Relaxed surfaces of SrPdBi2 (P4/nmm)

Miller indices refer to the conventional cell with roughly a = 4.7 Å, c = 10.3 Å. A slab's termination, or an adsorbate's site, needn't be the most stable one. Unless it was free, the lattice is the bulk crystal's, which may come from another functional.

A (101) slab (8 Bi, 4 Pd and 4 Sr atoms), relaxed in r2SCAN:
16
Lattice="4.7108 0 0 0 11.4459 0 0 0 23.0252" pbc="T T F"
Bi 1.178 8.447 7.513
Bi 1.178 3.35 8.423
Pd 3.533 9.173 8.692
Sr 3.533 6.058 9.037
Sr 1.178 0.017 9.27
Bi 3.533 2.63 10.297
Pd 1.178 8.379 10.258
Bi 3.533 9.201 11.398
Bi 1.178 5.935 11.628
Bi 1.178 1.06 12.728
Pd 3.533 6.757 12.767
Sr 3.533 3.674 13.755
Sr 1.178 9.079 13.988
Pd 1.178 5.964 14.333
Bi 3.533 0.341 14.602
Bi 3.533 6.689 15.512

A (101) slab with H added as an adsorbate (16 Bi, 1 H, 8 Pd and 8 Sr atoms), relaxed in r2SCAN with the first 16 atoms held:
33
Lattice="9.4216 0 0 0 11.4459 0 0 0 23.0252" pbc="T T F"
Bi 1.178 8.447 6.263
Bi 5.888 8.447 6.263
Bi 1.178 3.35 7.173
Bi 5.888 3.35 7.173
Pd 3.533 9.173 7.442
Pd 8.244 9.173 7.442
Sr 3.533 6.058 7.787
Sr 8.244 6.058 7.787
Sr 1.178 0.017 8.02
Sr 5.888 0.017 8.02
Bi 3.533 2.63 9.047
Bi 8.244 2.63 9.047
Pd 1.178 8.379 9.008
Pd 5.888 8.379 9.008
Bi 3.533 9.201 10.148
Bi 8.244 9.201 10.148
Bi 1.189 5.971 10.388
Bi 5.895 5.972 10.399
Bi 1.191 1.086 11.491
Bi 5.874 1.097 11.484
Pd 8.278 6.736 11.553
Pd 3.537 6.802 11.572
Sr 3.524 3.695 12.462
Sr 8.221 3.675 12.517
Sr 1.173 9.122 12.702
Sr 5.92 9.156 12.663
Pd 5.855 6.05 13.112
Pd 1.111 5.895 13.166
Bi 8.245 0.348 13.332
Bi 3.537 0.375 13.381
H 2.13 5.114 14.246
Bi 3.523 6.731 14.341
Bi 8.191 6.761 14.287

A (101) slab with H added as an adsorbate (16 Bi, 1 H, 8 Pd and 8 Sr atoms), relaxed in r2SCAN with the first 16 atoms held:
33
Lattice="9.4216 0 0 0 11.4459 0 0 0 23.0252" pbc="T T F"
Bi 1.178 8.447 6.263
Bi 5.888 8.447 6.263
Bi 1.178 3.35 7.173
Bi 5.888 3.35 7.173
Pd 3.533 9.173 7.442
Pd 8.244 9.173 7.442
Sr 3.533 6.058 7.787
Sr 8.244 6.058 7.787
Sr 1.178 0.017 8.02
Sr 5.888 0.017 8.02
Bi 3.533 2.63 9.047
Bi 8.244 2.63 9.047
Pd 1.178 8.379 9.008
Pd 5.888 8.379 9.008
Bi 3.533 9.201 10.148
Bi 8.244 9.201 10.148
Bi 1.178 5.953 10.413
Bi 5.888 5.956 10.412
Bi 1.178 0.988 11.486
Bi 5.888 1.094 11.508
Pd 3.524 6.79 11.519
Pd 8.252 6.79 11.519
Sr 3.514 3.688 12.548
Sr 8.263 3.688 12.548
Sr 1.178 9.065 12.736
Sr 5.888 9.143 12.718
Pd 1.178 5.77 13.144
Pd 5.888 6.101 13.124
H 1.178 4.075 13.339
Bi 3.521 0.345 13.363
Bi 8.256 0.345 13.363
Bi 3.509 6.809 14.242
Bi 8.268 6.809 14.242

A (101) slab with H added as an adsorbate (16 Bi, 1 H, 8 Pd and 8 Sr atoms), relaxed in r2SCAN with the first 16 atoms held:
33
Lattice="9.4216 0 0 0 11.4459 0 0 0 23.0252" pbc="T T F"
Bi 1.178 8.447 6.263
Bi 5.888 8.447 6.263
Bi 1.178 3.35 7.173
Bi 5.888 3.35 7.173
Pd 3.533 9.173 7.442
Pd 8.244 9.173 7.442
Sr 3.533 6.058 7.787
Sr 8.244 6.058 7.787
Sr 1.178 0.017 8.02
Sr 5.888 0.017 8.02
Bi 3.533 2.63 9.047
Bi 8.244 2.63 9.047
Pd 1.178 8.379 9.008
Pd 5.888 8.379 9.008
Bi 3.533 9.201 10.148
Bi 8.244 9.201 10.148
Bi 1.192 5.964 10.402
Bi 5.875 5.964 10.402
Bi 1.179 1.051 11.485
Bi 5.887 1.051 11.485
Pd 8.244 6.728 11.536
Pd 3.533 6.84 11.629
Sr 3.533 3.661 12.417
Sr 8.244 3.661 12.507
Sr 1.154 9.08 12.743
Sr 5.912 9.08 12.743
H 3.533 7.946 12.975
Pd 1.173 5.94 13.139
Pd 5.893 5.94 13.139
Bi 8.244 0.324 13.344
Bi 3.533 0.345 13.364
Bi 8.244 6.687 14.277
Bi 3.533 6.526 14.465

A (101) slab with CO added as an adsorbate (16 Bi, 1 C, 1 O, 8 Pd and 8 Sr atoms), relaxed in r2SCAN with the first 16 atoms held:
34
Lattice="9.4216 0 0 0 11.4459 0 0 0 23.0252" pbc="T T F"
Bi 1.178 8.447 6.263
Bi 5.888 8.447 6.263
Bi 1.178 3.35 7.173
Bi 5.888 3.35 7.173
Pd 3.533 9.173 7.442
Pd 8.244 9.173 7.442
Sr 3.533 6.058 7.787
Sr 8.244 6.058 7.787
Sr 1.178 0.017 8.02
Sr 5.888 0.017 8.02
Bi 3.533 2.63 9.047
Bi 8.244 2.63 9.047
Pd 1.178 8.379 9.008
Pd 5.888 8.379 9.008
Bi 3.533 9.201 10.148
Bi 8.244 9.201 10.148
Bi 1.181 5.935 10.408
Bi 5.894 6.008 10.44
Bi 1.179 1.07 11.442
Bi 5.89 1.143 11.47
Pd 3.489 6.794 11.549
Pd 8.298 6.796 11.552
Sr 3.602 3.739 12.49
Sr 8.181 3.738 12.489
Sr 1.18 9.063 12.744
Sr 5.889 9.223 12.7
Pd 5.891 6.141 13.129
Pd 1.179 5.691 13.234
Bi 3.51 0.406 13.321
Bi 8.269 0.403 13.316
Bi 3.563 6.939 14.254
Bi 8.218 6.937 14.256
C 1.182 4.168 14.401
O 1.186 3.544 15.373

A (101) slab (16 Bi, 8 Pd and 8 Sr atoms), relaxed in r2SCAN with the first 16 atoms held:
32
Lattice="9.4216 0 0 0 11.4459 0 0 0 23.0252" pbc="T T F"
Bi 1.178 8.447 6.263
Bi 5.888 8.447 6.263
Bi 1.178 3.35 7.173
Bi 5.888 3.35 7.173
Pd 3.533 9.173 7.442
Pd 8.244 9.173 7.442
Sr 3.533 6.058 7.787
Sr 8.244 6.058 7.787
Sr 1.178 0.017 8.02
Sr 5.888 0.017 8.02
Bi 3.533 2.63 9.047
Bi 8.244 2.63 9.047
Pd 1.178 8.379 9.008
Pd 5.888 8.379 9.008
Bi 3.533 9.201 10.148
Bi 8.244 9.201 10.148
Bi 1.175 5.954 10.388
Bi 5.886 5.955 10.39
Bi 1.177 1.113 11.474
Bi 5.886 1.11 11.475
Pd 3.529 6.782 11.519
Pd 8.242 6.781 11.519
Sr 3.53 3.713 12.524
Sr 8.243 3.712 12.523
Sr 1.177 9.123 12.744
Sr 5.887 9.123 12.741
Pd 1.175 6.003 13.103
Pd 5.886 6.014 13.104
Bi 3.53 0.384 13.339
Bi 8.245 0.38 13.337
Bi 3.529 6.742 14.271
Bi 8.243 6.742 14.27
